Relaxed structures: P4/nmm SmSF(001) on Pm-3m CsPbCl3(100)

2 cells of SmSF(001) on 1 of CsPbCl3(100), with [1-10] along [010]; the film is strained by +2.9% and +2.9% in the plane and −2.4% along its normal. The learned potential PET-MAD placed the film on the substrate, for up to three pairs of terminations. DFT then relaxed up to 6 Å on each side of the interface, with the rest of the substrate held and the rest of the film rigid, and the same atoms of each slab alone.

The interface (12 Cl, 4 Cs, 12 F, 4 Pb, 12 S and 12 Sm atoms), relaxed in r2SCAN+rVV10:
56
Lattice="5.6251 0 0 0 5.6251 0 0 0 53.76" pbc="T T F"
Cl 2.775 2.801 6.825
Cs 5.617 5.624 7.369
Pb 2.801 2.815 9.595
Cl 2.793 0.001 9.729
Cl 5.617 2.798 9.733
Cs 0 0 12.521
Cl 2.813 2.813 12.521
Cl 2.813 0 15.333
Cl 0 2.813 15.333
Pb 2.813 2.813 15.333
Cs 0 0 18.146
Cl 2.813 2.813 18.146
Cl 2.813 0 20.958
Cl 0 2.813 20.958
Pb 2.813 2.813 20.958
Cs 0.134 0.168 23.545
Cl 2.658 2.605 23.742
Pb 3.649 3.674 26.454
Cl 3.776 0.946 26.971
Cl 0.921 3.793 26.962
S 3.735 3.757 29.11
S 0.941 0.96 29.178
Sm 3.745 0.952 29.917
Sm 0.931 3.765 29.917
F 2.371 2.391 31.439
F 5.117 2.391 31.433
F 2.371 5.136 31.433
F 5.117 5.136 31.428
Sm 0.932 0.953 32.904
Sm 3.743 3.764 32.967
S 3.744 0.952 33.755
S 0.931 3.764 33.755
S 0.931 0.951 35.753
S 3.744 3.763 35.753
Sm 3.744 0.95 36.575
Sm 0.932 3.763 36.575
F 2.337 2.356 38.1
F 5.15 2.357 38.099
F 2.338 5.169 38.099
F 5.149 5.169 38.1
Sm 0.932 0.952 39.624
Sm 3.744 3.764 39.624
S 3.744 0.952 40.446
S 0.931 3.764 40.446
S 0.931 0.951 42.445
S 3.744 3.763 42.445
Sm 3.741 0.95 43.212
Sm 0.929 3.763 43.212
F 2.34 2.36 44.683
F 5.156 2.362 44.682
F 2.344 5.175 44.682
F 5.153 5.173 44.683
Sm 0.939 0.957 46.136
Sm 3.752 3.77 46.136
S 3.75 0.961 47.028
S 0.937 3.773 47.028

The strained slab of P4/nmm SmSF(001) alone (12 F, 12 S and 12 Sm atoms), relaxed in r2SCAN+rVV10:
36
Lattice="5.6251 0 0 0 5.6251 0 0 0 32" pbc="T T F"
S 0.927 0.941 6.933
S 3.739 3.754 6.933
Sm 3.737 0.94 7.833
Sm 0.926 3.753 7.832
F 2.332 2.347 9.341
F 5.145 2.347 9.341
F 2.333 5.16 9.341
F 5.145 5.16 9.341
Sm 0.926 0.941 10.839
Sm 3.739 3.753 10.84
S 3.739 0.941 11.658
S 0.926 3.754 11.658
S 0.925 0.94 13.656
S 3.738 3.753 13.656
Sm 3.739 0.94 14.478
Sm 0.926 3.752 14.478
F 2.332 2.346 16.003
F 5.145 2.346 16.002
F 2.333 5.159 16.002
F 5.144 5.159 16.003
Sm 0.926 0.942 17.527
Sm 3.739 3.754 17.527
S 3.739 0.941 18.349
S 0.926 3.754 18.349
S 0.925 0.94 20.348
S 3.738 3.753 20.348
Sm 3.736 0.94 21.115
Sm 0.923 3.752 21.115
F 2.335 2.35 22.587
F 5.151 2.352 22.586
F 2.338 5.165 22.586
F 5.148 5.162 22.587
Sm 0.934 0.947 24.039
Sm 3.746 3.759 24.039
S 3.744 0.951 24.931
S 0.932 3.763 24.931

The interface (12 Cl, 4 Cs, 12 F, 4 Pb, 12 S and 12 Sm atoms), relaxed in r2SCAN+rVV10:
56
Lattice="5.6251 0 0 0 5.6251 0 0 0 53.76" pbc="T T F"
Pb 2.801 2.806 7.007
Cl 5.622 2.8 7.401
Cl 2.805 5.62 7.401
Cl 2.81 2.803 9.682
Cs 5.623 5.618 9.729
Cl 2.813 0 12.553
Cl 0 2.813 12.553
Pb 2.813 2.813 12.553
Cs 0 0 15.366
Cl 2.813 2.813 15.366
Cl 2.813 0 18.178
Cl 0 2.813 18.178
Pb 2.813 2.813 18.178
Cs 0 0 20.991
Cl 2.813 2.813 20.991
Cl 0.004 2.798 23.637
Cl 2.822 5.619 23.636
Pb 2.817 2.806 23.826
Cs 0.003 5.619 26.06
Cl 2.819 2.8 26.637
S 0.009 2.8 28.849
S 2.825 5.612 28.849
Sm 2.822 2.799 29.526
Sm 0.009 5.611 29.931
F 1.424 1.399 31.249
F 1.424 4.2 31.249
F 4.226 1.398 31.251
F 4.225 4.201 31.251
Sm 0.012 2.798 32.746
Sm 2.825 5.611 32.746
S 2.825 2.799 33.563
S 0.012 5.611 33.563
S 0.012 2.798 35.561
S 2.824 5.611 35.561
Sm 2.825 2.798 36.383
Sm 0.013 5.61 36.383
F 1.419 1.391 37.907
F 4.23 1.391 37.908
F 1.418 4.204 37.908
F 4.231 4.204 37.907
Sm 0.013 2.799 39.432
Sm 2.825 5.612 39.432
S 2.825 2.799 40.254
S 0.012 5.611 40.254
S 0.012 2.798 42.253
S 2.824 5.611 42.253
Sm 2.822 2.797 43.02
Sm 0.009 5.61 43.02
F 1.425 1.397 44.49
F 4.234 1.395 44.491
F 1.421 4.207 44.491
F 4.237 4.21 44.49
Sm 0.02 2.804 45.944
Sm 2.832 5.617 45.944
S 2.831 2.808 46.836
S 0.018 5.621 46.836
